Relaxed surfaces of B4C (Cm)

Miller indices refer to the conventional cell with roughly a = 8.8 Å, b = 5.6 Å, c = 5.1 Å, beta = 118.8°. A slab's termination, or an adsorbate's site, needn't be the most stable one. Unless it was free, the lattice is the bulk crystal's, which may come from another functional.

A (010) slab (96 B and 24 C atoms), relaxed in HSE06+D4 with the first 64 atoms held:
120
Lattice="4.2174 7.6703 0 -5.8727 7.6703 0 0 0 24.4164" pbc="T T F"
B 0.286 5.669 5.392
B -0.541 13.34 5.392
B -0.997 4.714 5.931
B -4.565 7.236 5.881
B 0.48 7.236 5.881
B -1.825 12.385 5.931
B -1.824 3.166 6.153
B -2.652 10.836 6.153
B 0.484 2.369 6.534
B -0.344 10.04 6.534
C -0.805 1.694 6.648
B -0.978 7.693 6.602
B 4.067 7.693 6.602
C -1.632 9.364 6.648
C 1.652 3.232 6.66
C -1.743 6.121 6.693
C 3.302 6.121 6.693
B -3.413 6.183 6.724
B 1.632 6.183 6.724
C 0.824 10.903 6.66
B 0.723 4.655 6.754
B -0.104 12.325 6.754
B -4.4 7.496 7.603
B 0.645 7.496 7.603
B -0.811 4.912 7.711
B -1.639 12.582 7.711
B -1.381 1.954 8.142
B -0.846 6.69 8.138
B -2.209 9.624 8.142
B -1.674 14.36 8.138
B -4.376 5.727 8.183
B 0.669 5.727 8.183
B -3.749 10.481 8.167
B 1.297 10.481 8.167
B -3.736 8.77 8.621
B 1.309 8.77 8.621
B -1.428 3.66 8.726
B -2.255 11.331 8.726
B -2.646 6.181 9.503
B 2.399 6.181 9.503
C -1.548 7.104 9.537
C 3.498 7.104 9.537
B -2.214 8.556 9.541
B 2.831 8.556 9.541
C 1.222 2.327 9.561
B -0.427 2.414 9.571
B 2.075 3.841 9.585
C -3.713 5.234 9.572
C 1.333 5.234 9.572
C 0.394 9.997 9.561
B -1.254 10.084 9.571
B 1.247 11.511 9.585
B -3.767 8.757 10.427
B 1.278 8.757 10.427
B -1.442 3.633 10.508
B -2.27 11.303 10.508
B -4.371 5.731 10.939
B 0.674 5.731 10.939
B -0.824 6.638 10.906
B -1.652 14.309 10.906
B -1.435 1.896 10.977
B -2.263 9.566 10.977
B -3.761 10.473 11.011
B 1.284 10.473 11.011
B -4.382 7.46 11.419
B 0.672 7.457 11.421
B -0.829 4.938 11.461
B -1.667 12.609 11.476
C -0.773 1.385 12.336
B 0.297 2.33 12.344
C 1.363 3.278 12.323
B 1.682 6.228 12.343
B -0.853 7.643 12.348
B 4.176 7.648 12.344
C -1.609 9.024 12.331
B -0.579 10.011 12.346
C 0.508 10.949 12.304
B 0.713 4.729 12.351
B -3.364 6.243 12.352
C -1.709 6.166 12.357
C 3.33 6.153 12.361
B -0.135 12.402 12.354
B -0.82 4.96 13.236
B 0.695 7.433 13.221
B -4.377 7.452 13.212
B -1.651 12.606 13.28
B 1.21 10.429 13.611
B -1.469 1.946 13.662
B -2.302 9.516 13.681
B -3.798 10.45 13.661
B -4.315 5.739 13.815
B 0.739 5.718 13.797
B -0.794 6.647 13.807
B -1.642 14.327 13.798
B 1.268 8.748 14.139
B -3.821 8.752 14.146
B -1.441 3.682 14.167
B -2.305 11.279 14.183
C -3.363 5.115 14.915
C 0.315 9.931 14.905
C 1.157 2.295 15.02
B -1.266 10.038 14.978
B -0.481 2.505 15.087
C 1.511 5.206 15.106
B -3.791 11.387 15.145
C 3.517 7.216 15.236
B -2.367 8.494 15.164
B 2.735 8.712 15.173
B 1.151 11.338 15.174
C -1.38 7.095 15.314
B 2.419 6.211 15.427
B -1.972 5.576 15.531
B -5.321 7.657 15.835
B -0.085 7.645 15.864
B -4.039 8.667 15.936
B 1.067 8.894 15.911
B -2.27 10.962 15.903
B -1.452 3.903 15.955
B 2.374 10.06 16.323
B -3.221 9.906 16.568

A (010) slab with CO added as an adsorbate (96 B, 25 C and 1 O atoms), relaxed in HSE06+D4 with the first 64 atoms held:
122
Lattice="4.2174 7.6703 0 -5.8727 7.6703 0 0 0 24.4164" pbc="T T F"
B 0.286 5.669 5.392
B -0.541 13.34 5.392
B -0.997 4.714 5.931
B -4.565 7.236 5.881
B 0.48 7.236 5.881
B -1.825 12.385 5.931
B -1.824 3.166 6.153
B -2.652 10.836 6.153
B 0.484 2.369 6.534
B -0.344 10.04 6.534
C -0.805 1.694 6.648
B -0.978 7.693 6.602
B 4.067 7.693 6.602
C -1.632 9.364 6.648
C 1.652 3.232 6.66
C -1.743 6.121 6.693
C 3.302 6.121 6.693
B -3.413 6.183 6.724
B 1.632 6.183 6.724
C 0.824 10.903 6.66
B 0.723 4.655 6.754
B -0.104 12.325 6.754
B -4.4 7.496 7.603
B 0.645 7.496 7.603
B -0.811 4.912 7.711
B -1.639 12.582 7.711
B -1.381 1.954 8.142
B -0.846 6.69 8.138
B -2.209 9.624 8.142
B -1.674 14.36 8.138
B -4.376 5.727 8.183
B 0.669 5.727 8.183
B -3.749 10.481 8.167
B 1.297 10.481 8.167
B -3.736 8.77 8.621
B 1.309 8.77 8.621
B -1.428 3.66 8.726
B -2.255 11.331 8.726
B -2.646 6.181 9.503
B 2.399 6.181 9.503
C -1.548 7.104 9.537
C 3.498 7.104 9.537
B -2.214 8.556 9.541
B 2.831 8.556 9.541
C 1.222 2.327 9.561
B -0.427 2.414 9.571
B 2.075 3.841 9.585
C -3.713 5.234 9.572
C 1.333 5.234 9.572
C 0.394 9.997 9.561
B -1.254 10.084 9.571
B 1.247 11.511 9.585
B -3.767 8.757 10.427
B 1.278 8.757 10.427
B -1.442 3.633 10.508
B -2.27 11.303 10.508
B -4.371 5.731 10.939
B 0.674 5.731 10.939
B -0.824 6.638 10.906
B -1.652 14.309 10.906
B -1.435 1.896 10.977
B -2.263 9.566 10.977
B -3.761 10.473 11.011
B 1.284 10.473 11.011
B -4.378 7.457 11.415
B 0.67 7.458 11.426
B -0.831 4.939 11.456
B -1.662 12.608 11.474
C -0.775 1.369 12.326
C 1.357 3.273 12.337
B 1.676 6.227 12.349
B 4.179 7.651 12.332
C -1.602 9.036 12.33
B -0.543 9.998 12.347
C 0.512 10.956 12.296
B 0.258 2.348 12.368
B 0.701 4.726 12.353
B -3.357 6.241 12.353
C -1.709 6.164 12.356
C 3.329 6.155 12.357
B -0.858 7.642 12.35
B -0.117 12.403 12.36
B -0.846 4.948 13.233
B 0.685 7.436 13.228
B -4.372 7.456 13.202
B -1.637 12.612 13.262
B 2.724 9.583 13.649
B 1.243 10.461 13.611
B -2.298 9.543 13.664
B -3.83 10.443 13.685
B 0.718 5.714 13.802
B -4.324 5.766 13.797
B -0.806 6.639 13.804
B -1.655 14.351 13.788
B -1.512 3.653 14.121
B -3.801 8.732 14.137
B 1.261 8.755 14.149
B -2.234 11.26 14.167
C 1.145 2.284 14.988
C 0.317 9.936 14.96
B -1.27 10.025 14.995
B -0.506 2.517 15.076
C 1.605 5.222 15.054
B 2.758 8.7 15.135
B 1.149 11.318 15.117
B -2.328 8.498 15.18
B -3.746 11.472 15.189
C -3.541 5.167 15.257
C -1.383 7.108 15.301
C 3.597 7.314 15.25
B 2.603 6.226 15.364
B -1.994 5.623 15.609
B -0.067 7.688 15.826
B -1.495 3.911 15.895
B -5.051 7.285 15.919
B -4.032 8.756 15.864
B -2.023 11.351 15.89
C -0.452 13.349 15.944
B 1.109 8.855 15.958
B -2.601 9.873 16.273
B 2.324 10.053 16.326
O -1.453 12.591 16.373
